Relaxed point defects in Sc4Ta2C5 (P1)

Each is one defect in a periodic cell, named by the atoms that it adds and removes. Nearby atoms may have rearranged, and its site needn't be the most stable one. Unless it was free, the lattice is the bulk crystal's, which may come from another functional.

O in place of one C atom (C24OSc20Ta10), relaxed in r2SCAN:
55
Lattice="-3.7611 -6.5819 5.3239 0.881 -8.0445 -5.3235 8.4173 -4.8756 -0.0002" pbc="T T T"
C 5.496 -9.685 -4.034
C 2.818 -7.987 -4.041
Sc 4.545 -14.494 -2.668
Sc 1.755 -9.617 -2.661
Sc 7.375 -9.62 -2.673
Sc 1.751 -12.992 -2.591
Sc 7.375 -12.983 -2.567
Sc -0.918 -11.295 -2.631
Sc 4.7 -11.292 -2.643
Sc 4.575 -8.112 -2.569
Sc 1.918 -6.416 -2.636
O 3.684 -6.39 -1.377
C 6.386 -14.569 -1.254
C -1.927 -12.877 -1.261
C 3.692 -12.865 -1.262
C 0.904 -8.012 -1.259
C 0.823 -4.817 -1.252
C 3.691 -16.255 -1.226
C 0.763 -14.57 -1.249
C 0.901 -11.382 -1.232
C 6.53 -11.372 -1.239
C 3.589 -9.659 -1.23
C 6.514 -7.984 -1.239
Ta -0.062 -16.045 -0.079
Ta 5.559 -16.046 -0.093
Ta -0.243 -12.914 -0.058
Ta 2.781 -11.202 -0.108
Ta -0.015 -6.296 -0.09
Ta -0.176 -3.189 -0.063
Sc -2.868 -14.6 0.004
Sc 2.732 -14.608 0.012
Ta 5.375 -12.921 -0.047
Sc -0.073 -9.745 0
Sc 5.576 -9.74 0.004
Ta 2.528 -8.139 0.019
Ta 5.723 -6.292 -0.015
Sc 2.804 -4.895 -0.022
C -0.901 -4.824 1.25
C 4.694 -4.848 1.238
C 4.67 -14.573 1.252
C -1.046 -11.406 1.288
C 4.571 -11.404 1.274
C 1.867 -9.679 1.251
C 1.811 -6.527 1.254
C 7.385 -6.502 1.254
Sc 0.837 -11.308 2.647
Sc 3.778 -12.997 2.696
Sc -1.971 -9.822 2.736
Sc 0.971 -8.113 2.709
Sc -1.958 -6.448 2.658
Sc 3.654 -9.835 2.754
C 2.676 -11.403 4.078
C -0.018 -9.732 4.064
C -2.804 -8.205 4.101
Ta 1.658 -9.753 5.277
